Relaxed point defects in Li4Cs8SbAs3Ge12 (R3)

Each is one defect in a periodic cell, named by the atoms that it adds and removes. Nearby atoms may have rearranged, and its site needn't be the most stable one. Unless it was free, the lattice is the bulk crystal's, which may come from another functional.

One interstitial Li atom (As6Cs16Ge24Li9Sb2, charge +1), relaxed in r2SCAN:
57
Lattice="-6.8045 -11.7858 0 -13.609 0 0 0 -7.8572 -11.1943" pbc="T T T"
Ge -10.093 -15.335 -11.097
Cs -6.579 -15.785 -9.976
Cs -13.596 -15.855 -9.939
Cs -3.345 -10.082 -9.931
Cs -10.157 -9.75 -9.755
Ge -16.928 -13.796 -9.675
Ge -6.86 -7.969 -9.668
Sb -13.576 -7.941 -9.587
Ge -10.027 -13.343 -9.477
Cs -3.558 -6.576 -8.535
Cs -16.962 -17.661 -8.431
Cs -13.581 -11.812 -8.434
Cs -6.709 -11.797 -8.374
Li -9.753 -15.435 -7.856
Li -17.056 -13.852 -7.036
Li -6.731 -7.954 -7.004
Li -10.321 -13.204 -6.796
Li -13.714 -7.724 -6.804
Ge -14.733 -14.974 -6.383
Ge -12.19 -15.021 -6.44
Ge -6.697 -5.401 -6.361
Ge -0.52 -5.144 -6.427
As -19.313 -15.04 -6.247
Ge -16.949 -11.41 -6.088
Ge -15.713 -9.233 -6.11
As -4.618 -9.244 -6.084
Ge -8.957 -8.839 -5.977
Ge -8.14 -14.564 -5.916
As -10.288 -10.93 -5.894
Ge -11.483 -8.754 -5.945
Cs -3.36 -6.062 -4.264
Cs -13.501 -11.76 -4.234
Cs -6.772 -11.662 -4.243
Cs -10.145 -5.725 -4.219
Ge -13.692 -4.061 -4.161
Sb -6.606 -3.909 -4.115
Ge -16.951 -9.948 -4.024
Ge -10.196 -9.494 -3.862
Cs -16.996 -13.747 -2.797
Cs -10.165 -13.704 -2.756
Cs -6.73 -7.872 -2.798
Cs -13.631 -7.891 -2.746
Li -17.005 -9.812 -1.405
Li -13.5 -4.035 -1.439
Li -6.8 -4.021 -1.326
Li -10.249 -9.808 -1.245
Ge -19.148 -11.105 -0.663
Ge -8.068 -11.112 -0.653
Ge -13.582 -1.511 -0.688
Ge -14.907 -11.151 -0.551
Ge -15.693 -5.207 -0.566
Ge -4.606 -5.198 -0.556
As -12.393 -11.188 -0.531
As -16.953 -7.357 -0.549
Ge -8.905 -5.347 -0.516
Ge -6.852 -1.553 -0.549
As -11.421 -5.388 -0.361

One interstitial Ge atom (As6Cs16Ge25Li8Sb2, charge +2), loosely relaxed in r2SCAN:
57
Lattice="-6.8045 -11.7858 0 -13.609 0 0 0 -7.8572 -11.1943" pbc="T T T"
Cs -13.556 -15.723 -9.925
Cs -9.957 -9.972 -9.744
Cs -3.54 -9.881 -9.719
Ge -16.984 -13.712 -9.552
Ge -10.228 -13.74 -9.577
Sb -13.434 -7.916 -9.622
Ge -6.8 -7.794 -9.605
Cs -6.854 -15.091 -9.343
Cs -16.88 -17.572 -8.295
Cs -10.21 -17.605 -8.327
Cs -13.577 -11.872 -8.344
Cs -6.751 -11.511 -8.264
Li -10.18 -13.599 -6.952
Li -6.691 -7.814 -6.974
Li -17.111 -13.757 -6.938
Li -13.595 -7.753 -6.649
Ge -14.854 -14.922 -6.256
Ge -12.319 -14.927 -6.287
Ge -6.773 -5.318 -6.298
Ge -16.958 -11.269 -6.136
As -10.156 -11.147 -6.084
Ge -15.691 -9.119 -6.113
As -4.581 -9.062 -6.076
Ge -11.402 -8.983 -6.128
Ge -8.889 -8.982 -6.091
Ge -13.678 -5.278 -5.96
As -19.211 -14.933 -5.876
Ge -8.141 -14.895 -5.893
Cs -6.735 -11.729 -4.423
Cs -13.488 -11.731 -4.247
Cs -3.349 -5.978 -4.161
Cs -10.226 -5.883 -4.19
Ge -16.96 -9.874 -4.038
Ge -10.129 -9.724 -4.027
Sb -6.727 -3.91 -4.007
Ge -13.687 -3.844 -3.852
Cs -9.991 -2.119 -2.976
Cs -6.813 -7.667 -2.915
Cs -10.296 -13.766 -2.831
Cs -13.596 -7.894 -2.751
Li -16.873 -9.711 -1.449
Li -10.368 -9.733 -1.445
Li -13.603 -4.328 -1.344
Li -6.803 -3.896 -1.233
Ge -18.949 -11.967 -0.911
Ge -7.935 -11.117 -0.787
Ge -14.874 -11.067 -0.495
As -12.349 -11.075 -0.483
Ge -15.787 -5.242 -0.485
As -11.392 -5.168 -0.476
Ge -14.049 -1.754 -0.523
Ge -6.791 -1.438 -0.468
As -17.218 -7.362 -0.36
Ge -10.102 -7.345 -0.432
Ge -8.901 -5.159 -0.438
Ge -4.683 -5.104 -0.432
Ge -5.889 -9.748 -0.054

One interstitial Ge atom (As6Cs16Ge25Li8Sb2, charge +4), loosely relaxed in r2SCAN:
57
Lattice="-6.8045 -11.7858 0 -13.609 0 0 0 -7.8572 -11.1943" pbc="T T T"
Cs -13.525 -15.716 -10.019
Cs -10.164 -9.968 -10.038
Cs -6.737 -15.697 -9.841
Cs -3.429 -9.851 -9.799
Ge -10.153 -13.844 -9.694
Sb -13.535 -7.884 -9.664
Ge -16.928 -13.702 -9.65
Ge -6.92 -7.843 -9.433
Cs -13.679 -11.687 -8.668
Cs -3.205 -6.101 -8.591
Cs -17.111 -17.605 -8.539
Cs -6.763 -11.849 -8.401
Li -10.118 -13.77 -7.131
Li -17.234 -13.699 -7.081
Li -6.717 -8.125 -6.913
Li -13.727 -7.81 -6.926
Ge -12.145 -15.883 -6.519
Ge -11.445 -9.116 -6.463
Ge -14.769 -14.966 -6.418
As -19.193 -15.047 -6.112
Ge -8.1 -15.018 -6.102
Ge -15.699 -9.174 -6.054
As -4.591 -9.168 -6.091
Ge -7.303 -5.582 -6.078
Ge -13.63 -5.408 -6.084
Ge -16.907 -11.342 -6.044
As -10.681 -11.359 -5.912
Ge -9.072 -8.878 -5.942
Ge -12.718 -13.656 -5.696
Cs -6.6 -11.915 -4.316
Cs -3.188 -6.106 -4.194
Cs -10.398 -5.79 -4.083
Ge -9.991 -10.02 -3.987
Ge -17.038 -9.856 -3.998
Ge -13.651 -3.914 -4.033
Sb -6.623 -3.908 -4.014
Cs -13.782 -11.253 -3.652
Cs -16.999 -13.724 -2.797
Cs -6.684 -7.912 -2.688
Cs -13.628 -7.615 -2.66
Cs -3.249 -2.006 -2.676
Li -16.969 -9.72 -1.378
Li -13.503 -3.953 -1.418
Li -10.306 -9.909 -1.264
Li -6.8 -3.856 -1.065
Ge -19.102 -11.051 -0.736
Ge -8.024 -11.079 -0.748
Ge -13.536 -1.463 -0.742
Ge -10.145 -7.39 -0.61
Ge -8.901 -5.234 -0.573
Ge -4.608 -5.097 -0.56
As -16.997 -7.271 -0.503
As -11.41 -5.211 -0.52
Ge -15.71 -5.11 -0.528
Ge -6.876 -1.398 -0.353
Ge -14.952 -11.008 -0.275
As -12.413 -11.059 -0.245

One interstitial Ge atom (As6Cs16Ge25Li8Sb2, charge -2), loosely relaxed in r2SCAN:
57
Lattice="-6.8045 -11.7858 0 -13.609 0 0 0 -7.8572 -11.1943" pbc="T T T"
Cs -3.494 -9.708 -10.062
Cs -13.515 -15.67 -9.85
Cs -6.739 -15.704 -9.846
Ge -10.069 -13.855 -9.656
Ge -17.039 -13.74 -9.641
Cs -10.312 -10.086 -9.456
Sb -13.629 -7.829 -9.524
Ge -6.826 -7.775 -9.523
Cs -14.093 -11.678 -8.659
Cs -10.218 -17.624 -8.335
Cs -6.642 -11.716 -8.342
Cs -10.167 -5.889 -8.314
Li -9.996 -13.564 -7.092
Li -17.058 -13.767 -6.928
Li -6.739 -7.863 -6.903
Li -13.361 -7.963 -6.716
As -11.686 -11.947 -6.402
Ge -14.848 -14.991 -6.312
Ge -12.317 -14.818 -6.325
Ge -6.822 -5.414 -6.263
Ge -8.999 -8.699 -6.153
As -19.156 -15.06 -6.053
Ge -8.061 -15.075 -6.145
Ge -16.965 -11.226 -6.092
Ge -15.645 -9.097 -6.055
As -4.558 -9.027 -6.114
Ge -13.564 -5.457 -6.062
Ge -9.306 -11.251 -5.913
Ge -11.445 -9.442 -5.75
Cs -6.461 -11.881 -4.165
Cs -10.195 -5.878 -4.204
Cs -3.347 -5.888 -4.229
Cs -13.925 -11.847 -3.96
Ge -16.993 -9.766 -4.019
Ge -13.653 -3.955 -4.017
Sb -6.737 -3.899 -4.038
Ge -9.682 -9.735 -3.916
Cs -10.283 -13.481 -3.171
Cs -6.784 -7.792 -2.892
Cs -13.468 -7.905 -2.796
Cs -10.245 -2.101 -2.559
Li -10.306 -9.827 -1.432
Li -17.061 -9.744 -1.388
Li -13.576 -3.965 -1.384
Li -6.855 -3.85 -1.292
Ge -8.085 -10.974 -0.657
Ge -19.165 -11.066 -0.601
Ge -10.181 -7.388 -0.572
Ge -8.905 -5.252 -0.592
Ge -13.679 -1.422 -0.614
As -12.489 -11.068 -0.502
As -17.105 -7.284 -0.527
Ge -15.775 -5.176 -0.524
Ge -4.684 -5.076 -0.521
As -11.415 -5.19 -0.434
Ge -6.983 -1.421 -0.351
Ge -15.004 -11.006 -0.328

One interstitial Ge atom (As6Cs16Ge25Li8Sb2, charge -4), relaxed in r2SCAN:
57
Lattice="-6.8045 -11.7858 0 -13.609 0 0 0 -7.8572 -11.1943" pbc="T T T"
Ge -18.03 -18.638 -10.809
Cs -13.635 -15.755 -9.917
Cs -3.413 -9.691 -9.881
Cs -6.544 -15.782 -9.844
Ge -16.904 -13.622 -9.663
Ge -6.953 -7.65 -9.617
Ge -10.133 -13.938 -9.528
Sb -13.362 -7.915 -9.475
Cs -10.01 -10.082 -9.296
Cs -6.629 -11.754 -8.591
Cs -3.415 -5.949 -8.466
Cs -13.551 -11.754 -8.258
Cs -10.082 -5.847 -7.827
Li -16.98 -13.756 -6.977
Li -10.05 -13.59 -6.952
Li -6.885 -7.938 -7.012
Li -13.518 -7.896 -6.743
Ge -14.718 -14.959 -6.258
As -4.62 -9.043 -6.297
Ge -8.059 -15.083 -6.173
Ge -12.193 -14.878 -6.194
Ge -17 -11.233 -6.185
Ge -15.708 -9.081 -6.176
Ge -6.71 -5.416 -6.207
As -19.149 -15.027 -6.058
Ge -11.417 -9.126 -5.954
Ge -13.549 -5.424 -5.929
Ge -8.96 -8.559 -5.792
As -10.901 -11.615 -5.73
Cs -6.999 -11.732 -4.879
Ge -17.112 -9.758 -4.159
Cs -3.324 -5.935 -4.235
Ge -10.12 -9.891 -3.991
Cs -10.181 -5.625 -3.962
Sb -6.681 -3.908 -3.958
Ge -13.665 -3.781 -3.984
Cs -13.892 -11.755 -3.947
Cs -6.886 -7.927 -2.93
Cs -10.246 -13.573 -2.765
Cs -13.505 -7.984 -2.753
Cs -10.331 -1.869 -2.49
Ge -5.858 -11.249 -1.638
Li -17.243 -9.538 -1.61
Li -10.339 -9.955 -1.369
Li -13.52 -3.912 -1.326
Li -6.858 -3.81 -1.181
Ge -15.716 -4.955 -0.57
Ge -13.855 -1.484 -0.58
As -12.388 -11.139 -0.478
Ge -10.198 -7.404 -0.486
As -16.946 -7.228 -0.489
Ge -4.608 -5.038 -0.546
Ge -8.081 -10.975 -0.427
Ge -8.874 -5.275 -0.375
Ge -7.072 -1.341 -0.405
As -11.385 -5.163 -0.328
Ge -15.522 -11.108 -0.198

One interstitial Ge atom (As6Cs16Ge25Li8Sb2, charge +1, atomic moments summing to 0.5 μB), loosely relaxed in r2SCAN:
57
Lattice="-6.8045 -11.7858 0 -13.609 0 0 0 -7.8572 -11.1943" pbc="T T T"
Cs -13.564 -15.708 -9.936
Cs -9.983 -10.004 -9.721
Cs -3.535 -9.814 -9.71
Ge -10.197 -13.772 -9.573
Ge -16.943 -13.671 -9.593
Sb -13.468 -7.869 -9.628
Ge -6.839 -7.784 -9.606
Cs -6.785 -15.096 -9.366
Cs -16.939 -17.58 -8.379
Cs -10.181 -17.61 -8.351
Cs -13.588 -11.837 -8.383
Cs -6.738 -11.517 -8.242
Li -17.11 -13.742 -6.971
Li -6.701 -7.823 -6.975
Li -10.179 -13.605 -6.949
Li -13.597 -7.766 -6.736
Ge -14.868 -14.923 -6.275
Ge -12.332 -14.93 -6.306
Ge -6.789 -5.32 -6.312
Ge -16.97 -11.267 -6.091
As -10.16 -11.155 -6.066
Ge -15.698 -9.112 -6.071
Ge -11.414 -8.992 -6.087
Ge -8.897 -8.992 -6.071
As -4.59 -9.064 -6.046
Ge -13.668 -5.287 -5.989
As -19.204 -14.935 -5.891
Ge -8.129 -14.901 -5.898
Cs -13.505 -11.737 -4.252
Cs -6.728 -11.736 -4.339
Cs -3.344 -5.958 -4.161
Cs -10.223 -5.898 -4.215
Ge -16.959 -9.859 -3.996
Ge -10.138 -9.734 -4.003
Sb -6.74 -3.9 -4.019
Ge -13.67 -3.884 -3.864
Cs -10.029 -2.137 -2.952
Cs -6.813 -7.656 -2.909
Cs -10.29 -13.735 -2.807
Cs -13.617 -7.894 -2.735
Li -17.037 -9.771 -1.374
Li -10.284 -9.809 -1.394
Li -13.508 -4.244 -1.338
Li -6.793 -3.885 -1.228
Ge -18.911 -12.029 -0.826
Ge -7.99 -11.166 -0.73
Ge -14.92 -11.057 -0.498
As -12.397 -11.046 -0.486
As -11.369 -5.244 -0.483
Ge -15.741 -5.124 -0.508
Ge -4.64 -5.06 -0.46
Ge -14.069 -1.82 -0.53
Ge -6.824 -1.421 -0.467
Ge -10.036 -7.39 -0.421
As -17.126 -7.296 -0.426
Ge -8.879 -5.18 -0.434
Ge -5.917 -9.73 -0.181

One interstitial Ge atom (As6Cs16Ge25Li8Sb2, charge +3, atomic moments summing to 0.4 μB), loosely relaxed in r2SCAN:
57
Lattice="-6.8045 -11.7858 0 -13.609 0 0 0 -7.8572 -11.1943" pbc="T T T"
Cs -13.534 -15.706 -10.039
Cs -6.722 -15.692 -9.853
Cs -10.173 -9.949 -9.93
Cs -3.431 -9.859 -9.8
Ge -10.159 -13.839 -9.693
Ge -16.932 -13.699 -9.645
Sb -13.552 -7.874 -9.648
Ge -6.905 -7.831 -9.45
Cs -13.657 -11.657 -8.616
Cs -3.204 -6.091 -8.595
Cs -17.114 -17.664 -8.5
Cs -6.791 -11.847 -8.385
Li -17.206 -13.704 -7.068
Li -10.102 -13.729 -7.123
Li -6.753 -8.195 -6.933
Li -13.683 -7.831 -6.885
Ge -12.151 -15.896 -6.533
Ge -14.753 -15.006 -6.417
Ge -11.48 -9.092 -6.257
As -19.188 -15.04 -6.109
Ge -8.101 -15.019 -6.104
As -4.597 -9.158 -6.082
Ge -7.277 -5.636 -6.112
Ge -13.634 -5.398 -6.09
Ge -16.909 -11.33 -6.044
As -10.51 -11.332 -5.97
Ge -15.712 -9.148 -6.05
Ge -9.017 -9.065 -6.045
Ge -12.695 -13.668 -5.698
Cs -6.68 -11.872 -4.327
Cs -3.187 -6.093 -4.181
Cs -10.385 -5.894 -4.128
Ge -17.037 -9.86 -3.992
Ge -10.106 -9.912 -3.987
Ge -13.638 -3.904 -4.032
Sb -6.629 -3.941 -4.039
Cs -13.715 -11.218 -3.704
Cs -17.02 -13.725 -2.779
Cs -6.736 -7.939 -2.728
Cs -13.611 -7.604 -2.676
Cs -3.259 -1.952 -2.698
Li -16.98 -9.719 -1.374
Li -13.508 -3.941 -1.414
Li -10.321 -9.89 -1.319
Li -6.798 -3.862 -1.08
Ge -8.044 -11.059 -0.724
Ge -19.122 -11.043 -0.722
Ge -13.562 -1.448 -0.73
Ge -10.157 -7.385 -0.596
Ge -8.9 -5.231 -0.575
As -16.99 -7.268 -0.503
As -11.404 -5.19 -0.529
Ge -15.708 -5.107 -0.523
Ge -4.608 -5.095 -0.55
Ge -6.878 -1.399 -0.366
As -12.411 -11.058 -0.268
Ge -14.948 -11.011 -0.301

One interstitial Ge atom (As6Cs16Ge25Li8Sb2, charge -1, atomic moments summing to 0.5 μB), loosely relaxed in r2SCAN:
57
Lattice="-6.8045 -11.7858 0 -13.609 0 0 0 -7.8572 -11.1943" pbc="T T T"
Cs -3.489 -9.709 -10.037
Cs -13.516 -15.664 -9.866
Cs -6.742 -15.702 -9.848
Ge -10.081 -13.876 -9.677
Ge -17.038 -13.728 -9.648
Cs -10.309 -10.084 -9.516
Sb -13.621 -7.827 -9.545
Ge -6.831 -7.771 -9.514
Cs -14.08 -11.684 -8.68
Cs -16.967 -17.612 -8.366
Cs -10.202 -17.632 -8.353
Cs -6.64 -11.748 -8.384
Li -9.985 -13.626 -7.131
Li -17.052 -13.761 -6.948
Li -6.695 -7.827 -6.915
Li -13.378 -7.964 -6.759
Ge -14.817 -14.939 -6.293
Ge -12.295 -14.829 -6.295
As -11.728 -12.026 -6.339
Ge -6.793 -5.373 -6.275
Ge -9.022 -8.649 -6.171
Ge -8.032 -15.058 -6.121
Ge -16.97 -11.237 -6.099
Ge -15.657 -9.109 -6.059
As -4.563 -9.036 -6.11
Ge -13.561 -5.449 -6.063
As -19.128 -15.068 -6.043
Ge -9.412 -11.18 -5.927
Ge -11.412 -9.46 -5.791
Cs -6.478 -11.905 -4.188
Cs -3.33 -5.901 -4.225
Cs -10.163 -5.839 -4.192
Ge -17.003 -9.78 -4.02
Ge -13.627 -3.962 -4.005
Sb -6.726 -3.905 -4.018
Cs -13.972 -11.868 -3.899
Ge -9.74 -9.739 -3.897
Cs -10.274 -13.513 -3.092
Cs -13.499 -7.891 -2.772
Cs -6.759 -7.81 -2.847
Cs -10.261 -2.104 -2.548
Li -10.317 -9.834 -1.387
Li -17.054 -9.741 -1.389
Li -13.575 -3.966 -1.379
Li -6.852 -3.85 -1.273
Ge -8.079 -10.978 -0.662
Ge -19.158 -11.069 -0.622
Ge -10.179 -7.381 -0.604
Ge -8.906 -5.243 -0.586
Ge -13.676 -1.426 -0.626
As -12.499 -11.07 -0.488
As -17.095 -7.281 -0.528
Ge -15.779 -5.165 -0.534
Ge -4.684 -5.079 -0.531
As -11.419 -5.189 -0.444
Ge -15.016 -11.014 -0.311
Ge -6.982 -1.425 -0.332

One interstitial Sb atom (As6Cs16Ge24Li8Sb3, charge +1), loosely relaxed in r2SCAN:
57
Lattice="-6.8045 -11.7858 0 -13.609 0 0 0 -7.8572 -11.1943" pbc="T T T"
Ge -14.474 -9.956 -11.071
Cs -13.521 -15.669 -9.89
Cs -10.168 -9.953 -9.846
Cs -6.628 -15.564 -9.62
Ge -6.957 -7.73 -9.576
Ge -10.098 -13.817 -9.545
Ge -16.883 -13.613 -9.544
Cs -3.869 -9.814 -9.5
Sb -13.674 -7.984 -9.426
Cs -6.939 -11.779 -8.463
Cs -16.917 -17.528 -8.288
Cs -3.4 -5.812 -8.277
Cs -13.573 -11.913 -8.157
Li -17.069 -13.665 -6.937
Li -10.206 -13.586 -6.926
Li -6.75 -7.831 -6.949
Li -13.643 -7.655 -6.686
Ge -12.312 -14.954 -6.223
Ge -14.85 -14.905 -6.182
Ge -6.798 -5.324 -6.229
Ge -16.967 -11.165 -6.056
As -10.268 -11.089 -6.127
Ge -11.512 -8.923 -6.06
Ge -9.006 -8.924 -6.143
As -19.184 -14.87 -5.985
Ge -8.1 -14.873 -6.018
Ge -15.681 -9.026 -6.026
As -4.57 -8.94 -5.986
Ge -13.626 -5.236 -5.936
Cs -6.803 -11.553 -4.74
Cs -13.466 -11.684 -4.163
Cs -3.285 -5.862 -4.103
Cs -10.174 -5.805 -4.145
Ge -16.971 -9.793 -3.959
Ge -10.162 -9.706 -4.033
Sb -6.724 -3.905 -3.939
Ge -13.638 -3.688 -3.903
Cs -16.739 -13.643 -2.97
Cs -10.228 -13.686 -2.806
Cs -13.535 -7.779 -2.732
Cs -6.722 -7.789 -2.748
Ge -13.095 -1.235 -1.713
Li -10.28 -9.848 -1.399
Li -16.764 -9.438 -1.434
Li -13.348 -4.105 -1.351
Li -6.75 -3.853 -1.184
Ge -8.048 -11.284 -0.672
Ge -14.923 -10.966 -0.508
As -11.289 -5.277 -0.457
As -12.403 -11.042 -0.408
Ge -10.004 -7.437 -0.397
As -16.999 -7.205 -0.387
Ge -8.795 -5.245 -0.415
Ge -15.628 -4.972 -0.393
Ge -4.538 -4.984 -0.424
Ge -6.914 -1.372 -0.439
Sb -18.981 -10.821 -0.338

One interstitial Sb atom (As6Cs16Ge24Li8Sb3, charge +3), relaxed in r2SCAN:
57
Lattice="-6.8045 -11.7858 0 -13.609 0 0 0 -7.8572 -11.1943" pbc="T T T"
Sb -14.771 -10.092 -11.121
Cs -13.522 -15.717 -9.832
Cs -6.624 -15.673 -9.787
Cs -10.122 -10.042 -9.841
Sb -13.465 -7.941 -9.742
Ge -7.026 -7.759 -9.566
Ge -10.047 -13.934 -9.513
Ge -16.974 -13.676 -9.496
Cs -4.094 -9.837 -9.38
Cs -7.01 -11.903 -8.368
Cs -16.891 -17.599 -8.335
Cs -3.475 -5.887 -8.306
Cs -13.549 -11.931 -8.084
Li -17.007 -13.637 -6.883
Li -10.251 -13.597 -6.926
Li -6.779 -7.879 -6.945
Li -13.648 -7.632 -6.739
Ge -14.856 -14.964 -6.176
Ge -12.305 -15.023 -6.202
Ge -6.808 -5.378 -6.224
As -10.31 -11.104 -6.139
Ge -15.711 -8.99 -6.094
Ge -11.534 -8.93 -6.129
Ge -9.034 -8.946 -6.147
Ge -16.962 -11.144 -6.015
Ge -13.638 -5.075 -5.964
As -4.588 -8.923 -5.932
As -19.113 -14.811 -5.832
Ge -8.078 -14.729 -5.813
Cs -6.814 -11.386 -4.657
Cs -13.531 -11.667 -4.175
Ge -10.242 -9.705 -4.057
Cs -10.152 -5.881 -4.1
Cs -3.322 -5.864 -4.067
Ge -16.912 -9.742 -3.948
Sb -6.749 -3.953 -3.932
Ge -13.556 -3.475 -3.711
Cs -16.631 -13.684 -2.935
Cs -10.443 -13.635 -2.895
Cs -6.748 -7.781 -2.819
Cs -13.58 -7.907 -2.664
Ge -13.136 -1.513 -1.786
Li -10.407 -9.883 -1.445
Li -16.936 -9.57 -1.396
Li -13.344 -4.407 -1.278
Li -6.778 -3.881 -1.174
Ge -19.126 -11.066 -0.854
Ge -8.111 -11.333 -0.848
Ge -15.001 -11.012 -0.493
As -12.481 -11.065 -0.4
Ge -9.976 -7.53 -0.385
As -17.04 -7.269 -0.367
As -11.252 -5.37 -0.389
Ge -8.769 -5.331 -0.396
Ge -4.584 -5.029 -0.384
Ge -6.97 -1.403 -0.431
Ge -15.676 -5.113 -0.339

One interstitial Sb atom (As6Cs16Ge24Li8Sb3, charge -1), loosely relaxed in r2SCAN:
57
Lattice="-6.8045 -11.7858 0 -13.609 0 0 0 -7.8572 -11.1943" pbc="T T T"
Ge -10.859 -15.167 -11.142
As -11.833 -12.85 -11.124
Cs -6.767 -15.721 -9.875
Cs -3.34 -9.876 -9.852
Cs -13.866 -15.842 -9.764
Ge -17.066 -13.736 -9.666
Ge -6.758 -7.988 -9.687
Cs -10.228 -9.713 -9.575
Sb -13.623 -7.848 -9.623
Ge -10.358 -13.677 -9.203
Cs -17.024 -17.685 -8.582
Cs -10.245 -17.695 -8.422
Cs -6.827 -11.804 -8.407
Cs -13.604 -11.792 -8.226
Li -6.648 -7.92 -7.079
Li -17.032 -13.862 -7.026
Li -13.475 -7.848 -6.846
Li -10.228 -13.564 -6.687
Ge -6.701 -5.397 -6.279
Ge -14.8 -14.991 -6.214
Ge -12.282 -14.978 -6.209
Ge -16.809 -11.392 -6.17
As -4.437 -9.204 -6.172
Ge -13.683 -5.347 -6.162
As -19.256 -14.968 -6.149
Ge -8.153 -14.979 -6.079
Ge -15.542 -9.227 -6.129
Ge -8.807 -9.071 -6.05
As -10.143 -11.178 -5.904
Ge -11.336 -9.003 -5.923
Cs -10.207 -5.766 -4.76
Cs -6.666 -11.884 -4.339
Cs -3.214 -5.954 -4.255
Cs -13.418 -11.826 -4.163
Ge -16.81 -9.981 -4.084
Sb -6.743 -4.041 -3.959
Ge -13.6 -3.946 -4.049
Ge -9.934 -9.626 -3.876
Cs -6.179 -8.144 -3.203
Cs -10.178 -13.696 -2.732
Cs -13.403 -7.826 -2.686
Cs -10.166 -2.094 -2.682
Sb -8.808 -6.866 -1.59
Li -16.878 -9.834 -1.417
Li -13.655 -3.914 -1.389
Li -7.145 -4.523 -1.273
Li -10.115 -9.457 -1.245
Ge -19.107 -11.074 -0.682
Ge -8.027 -10.962 -0.738
Ge -13.636 -1.427 -0.705
Ge -14.813 -11.215 -0.567
Ge -4.716 -5.18 -0.582
Ge -6.751 -1.64 -0.553
As -12.293 -11.172 -0.533
As -17.006 -7.326 -0.536
Ge -15.797 -5.137 -0.516
Ge -9.356 -4.73 -0.038

One interstitial Sb atom (As6Cs16Ge24Li8Sb3, charge -3), relaxed in r2SCAN:
57
Lattice="-6.8045 -11.7858 0 -13.609 0 0 0 -7.8572 -11.1943" pbc="T T T"
Cs -13.608 -15.694 -9.974
Cs -6.579 -15.797 -9.775
Cs -10.316 -9.766 -9.759
Ge -16.87 -13.703 -9.708
Ge -7.045 -7.606 -9.745
Ge -10.114 -13.768 -9.588
Cs -3.267 -9.959 -9.508
Sb -13.707 -7.849 -9.165
Cs -6.772 -11.544 -8.713
Cs -3.466 -6.021 -8.47
Cs -13.565 -11.755 -8.311
Cs -10.256 -5.917 -8.037
Li -6.828 -7.896 -7.06
Li -17.098 -13.686 -7.049
Li -10.176 -13.641 -6.951
Li -13.931 -8.034 -6.562
Ge -12.346 -14.967 -6.316
As -4.525 -9.021 -6.252
Ge -14.874 -14.917 -6.246
Ge -6.818 -5.348 -6.25
As -19.21 -15.085 -6.123
Ge -8.124 -15.113 -6.133
Ge -16.979 -11.241 -6.004
As -10.369 -11.14 -6.032
Ge -9.053 -9.009 -6.036
Ge -11.566 -8.949 -5.891
Ge -13.643 -5.467 -5.935
Ge -15.857 -9.127 -5.234
Cs -7.015 -11.894 -4.908
Cs -3.412 -5.834 -4.172
Cs -13.469 -11.742 -4.053
Cs -10.07 -5.822 -4.105
Sb -6.734 -3.857 -3.985
Ge -13.634 -3.808 -3.988
Ge -4.283 -10.113 -3.937
Ge -10.164 -9.802 -3.904
Cs -17 -13.662 -2.754
Cs -13.346 -7.593 -2.689
Cs -6.79 -8.078 -2.552
Cs -3.244 -1.833 -2.572
Li -16.363 -9.141 -2.181
Ge -19.56 -11.614 -1.633
Li -13.494 -3.799 -1.31
Li -10.367 -9.96 -1.239
Li -6.798 -3.775 -1.201
Ge -15.016 -10.766 -0.711
As -17.05 -7.222 -0.598
Ge -10.169 -7.373 -0.455
Ge -8.824 -5.254 -0.471
As -11.334 -5.122 -0.461
Ge -15.649 -4.921 -0.524
Ge -4.53 -4.909 -0.512
Ge -7.127 -1.275 -0.529
Ge -8.072 -11.091 -0.368
As -11.934 -11.617 -0.161
Sb -17.725 -10.416 -0.212
Ge -13.836 -1.582 -0.155

One interstitial Sb atom (As6Cs16Ge24Li8Sb3, charge +2, atomic moments summing to 0.5 μB), loosely relaxed in r2SCAN:
57
Lattice="-6.8045 -11.7858 0 -13.609 0 0 0 -7.8572 -11.1943" pbc="T T T"
Ge -14.631 -10.057 -11.105
Cs -13.517 -15.656 -9.865
Cs -10.117 -9.982 -9.83
Cs -6.63 -15.611 -9.686
Sb -13.609 -8.017 -9.614
Ge -6.968 -7.717 -9.57
Ge -10.058 -13.849 -9.532
Ge -16.914 -13.608 -9.509
Cs -3.929 -9.796 -9.463
Cs -6.936 -11.813 -8.396
Cs -16.896 -17.552 -8.337
Cs -3.437 -5.823 -8.277
Cs -13.549 -11.895 -8.121
Li -17.027 -13.629 -6.899
Li -10.216 -13.582 -6.928
Li -6.756 -7.835 -6.947
Li -13.622 -7.628 -6.734
Ge -12.301 -14.966 -6.221
Ge -14.838 -14.907 -6.19
Ge -6.797 -5.33 -6.226
As -10.269 -11.092 -6.12
Ge -15.682 -8.988 -6.06
Ge -11.508 -8.925 -6.093
Ge -9.003 -8.928 -6.144
Ge -16.953 -11.133 -6.033
As -4.569 -8.913 -5.957
As -19.144 -14.825 -5.918
Ge -8.076 -14.789 -5.919
Ge -13.609 -5.159 -5.91
Cs -6.786 -11.433 -4.645
Cs -13.493 -11.663 -4.165
Cs -10.129 -5.822 -4.147
Cs -3.29 -5.846 -4.07
Ge -16.924 -9.745 -3.95
Ge -10.184 -9.689 -4.042
Sb -6.723 -3.903 -3.941
Ge -13.595 -3.531 -3.807
Cs -16.691 -13.654 -2.946
Cs -10.339 -13.658 -2.833
Cs -6.73 -7.729 -2.797
Cs -13.495 -7.811 -2.714
Ge -13.193 -1.493 -1.733
Li -10.323 -9.843 -1.424
Li -16.719 -9.384 -1.438
Li -13.334 -4.253 -1.297
Li -6.763 -3.838 -1.181
Ge -8.088 -11.354 -0.788
Sb -18.984 -10.936 -0.651
Ge -14.939 -10.961 -0.498
As -12.418 -11.031 -0.404
Ge -9.975 -7.464 -0.391
As -17.007 -7.19 -0.358
As -11.252 -5.305 -0.431
Ge -8.763 -5.271 -0.409
Ge -4.564 -4.972 -0.396
Ge -6.924 -1.362 -0.433
Ge -15.664 -4.923 -0.345
